Relaxed structures from a DFT study of a free-standing (100) film of 6 cation layers cut from polar orthorhombic (Pca21) HfO2; polar axis c, in-plane lattice relaxed, with areas as cut, bare

They can include metastable forms, forms that only their symmetry keeps from distorting, and reference structures, such as a clean host or a free molecule. Many lattices were held, and may come from another functional. Learned potentials proposed many of the starting structures, and made any amorphous part.

A film (12 Hf and 24 O atoms), relaxed in r2SCAN+rVV10 with the lattice free:
36
Lattice="5.0673 0.3519 0 0.3536 5.0672 0 0 0 28.9" pbc="T T F"
O 4.987 0.426 7.019
O 2.631 2.784 7.019
Hf 3.811 1.608 8.073
Hf 1.454 3.965 8.073
O 2.456 0.253 8.894
O 5.167 2.963 8.895
O 5.008 0.447 9.658
O 2.651 2.805 9.658
Hf 1.268 1.422 10.51
Hf 3.979 4.132 10.51
O 2.87 0.667 11.504
O 0.513 3.024 11.504
O 0.352 0.506 12.241
O 3.062 3.216 12.241
Hf 3.79 1.587 13.237
Hf 1.434 3.944 13.237
O 2.451 0.248 14.156
O 5.161 2.957 14.156
O 4.984 0.424 14.744
O 2.628 2.781 14.744
Hf 1.257 1.411 15.663
Hf 3.967 4.12 15.663
O 2.885 0.682 16.659
O 0.529 3.04 16.658
O 0.336 0.491 17.396
O 3.047 3.2 17.396
Hf 3.802 1.598 18.39
Hf 1.445 3.956 18.39
O 2.475 0.271 19.242
O 5.185 2.981 19.242
O 4.99 0.429 20.005
O 2.633 2.787 20.005
Hf 1.278 1.432 20.827
Hf 3.988 4.141 20.827
O 2.454 0.251 21.881
O 5.164 2.96 21.881
